Relaxed surfaces of InIr (Pm-3m)

Miller indices refer to the conventional cell with roughly a = 3.2 Å. A slab's termination, or an adsorbate's site, needn't be the most stable one. Unless it was free, the lattice is the bulk crystal's, which may come from another functional.

A (110) slab (7 In and 7 Ir atoms), relaxed in r2SCAN:
14
Lattice="3.2248 0 0 0 4.5606 0 0 0 28.0218" pbc="T T F"
In 1.612 2.28 6.943
Ir 0 0 7.34
In 1.612 0 9.465
Ir 0 2.28 9.495
In 1.612 2.28 11.715
Ir 0 0 11.763
In 1.612 0 14.011
Ir 0 2.28 14.011
Ir 0 0 16.258
In 1.612 2.28 16.307
Ir 0 2.28 18.526
In 1.612 0 18.557
Ir 0 0 20.682
In 1.612 2.28 21.079

A (211) slab (16 In and 16 Ir atoms), relaxed in r2SCAN:
32
Lattice="5.5856 0 0 0 9.1212 0 0 0 24.8722" pbc="T T F"
In 2.735 0 7.19
Ir 5.552 0 7.635
In 0.967 2.407 8.291
In 0.967 6.714 8.291
Ir 3.735 2.12 8.639
Ir 3.735 7.001 8.639
In 4.576 4.561 9.445
Ir 1.8 4.561 9.76
Ir 1.768 0 9.936
In 4.591 0 10.048
In 2.76 2.291 11.128
Ir 5.582 2.345 11.117
In 2.76 6.83 11.128
Ir 5.582 6.776 11.117
Ir 3.835 4.561 12.307
In 1.003 4.561 12.376
In 0.859 0 12.496
Ir 3.613 0 12.565
In 4.688 2.27 13.745
In 4.688 6.852 13.745
Ir 1.865 2.215 13.756
Ir 1.865 6.906 13.756
In 2.856 4.561 14.824
Ir 0.094 4.561 14.936
Ir 0.061 0 15.112
In 2.872 0 15.427
Ir 3.712 2.441 16.233
Ir 3.712 6.681 16.233
In 0.894 2.154 16.581
In 0.894 6.968 16.581
Ir 1.896 4.561 17.237
In 4.712 4.561 17.682

A (210) slab (16 In and 16 Ir atoms), relaxed in r2SCAN:
32
Lattice="6.4497 0 0 0 7.2109 0 0 0 25.8775" pbc="T T F"
In 1.612 6.879 7.291
Ir 3.389 1.517 8.194
Ir 6.286 1.517 8.194
In 4.837 3.797 8.287
In 1.612 3.554 8.378
Ir 0.063 5.67 9.295
Ir 3.162 5.67 9.295
In 4.837 0.543 10.138
In 1.612 0.707 10.13
Ir 3.237 2.871 10.778
Ir 6.437 2.871 10.778
In 1.612 5.02 11.435
In 4.837 5.022 11.417
Ir 0.011 7.188 12.297
Ir 3.214 7.188 12.297
In 4.837 2.149 12.933
In 1.612 2.177 12.944
Ir 3.236 4.35 13.58
Ir 6.439 4.35 13.58
In 4.837 6.517 14.442
In 1.612 6.515 14.46
Ir 0.013 1.456 15.099
Ir 3.212 1.456 15.099
In 4.837 3.619 15.748
In 1.612 3.783 15.739
Ir 3.288 5.867 16.582
Ir 6.387 5.867 16.582
In 4.837 0.772 17.499
In 1.612 0.529 17.591
Ir 0.164 2.81 17.683
Ir 3.061 2.81 17.683
In 4.837 4.658 18.586

A (221) slab (20 In and 20 Ir atoms, net moment 1.2 μB), relaxed in r2SCAN:
40
Lattice="7.2109 0 0 -2.8844 8.6531 0 0 0 25.0894" pbc="T T F"
Ir 0.417 0.109 7.553
In 0.712 2.753 7.65
In -0.626 6.875 7.642
Ir 1.49 5.303 8.441
In 2.239 8.005 8.446
Ir 2.832 0.959 8.472
In 3.679 3.607 8.508
Ir 5.71 1.937 9.342
Ir 4.282 6.236 9.292
In -0.77 4.566 9.696
In 0.704 0.243 10.069
Ir 0.063 7.22 10.449
Ir 1.461 2.918 10.451
In 3.616 1.213 10.988
In 2.199 5.545 10.961
Ir 4.331 3.847 11.418
Ir 2.821 8.165 11.512
In -2.148 6.494 11.937
In 6.47 2.162 11.978
Ir -0.019 4.794 12.432
Ir 1.461 0.494 12.657
In 2.183 3.126 13.111
In 0.706 7.448 13.152
Ir 2.948 5.776 13.577
Ir 4.322 1.441 13.671
In 5.038 4.075 14.101
In 3.57 8.396 14.128
Ir -0.019 2.37 14.638
Ir -1.506 6.721 14.641
In 0.738 5.045 15.02
In 2.213 0.722 15.394
Ir 2.943 3.351 15.748
Ir 1.487 7.705 15.797
In 4.974 1.681 16.582
Ir -1.39 4.329 16.618
In 3.53 5.937 16.643
Ir 4.278 8.638 16.648
In 0.73 2.535 17.44
In -0.816 7.066 17.447
Ir 1.026 5.179 17.537
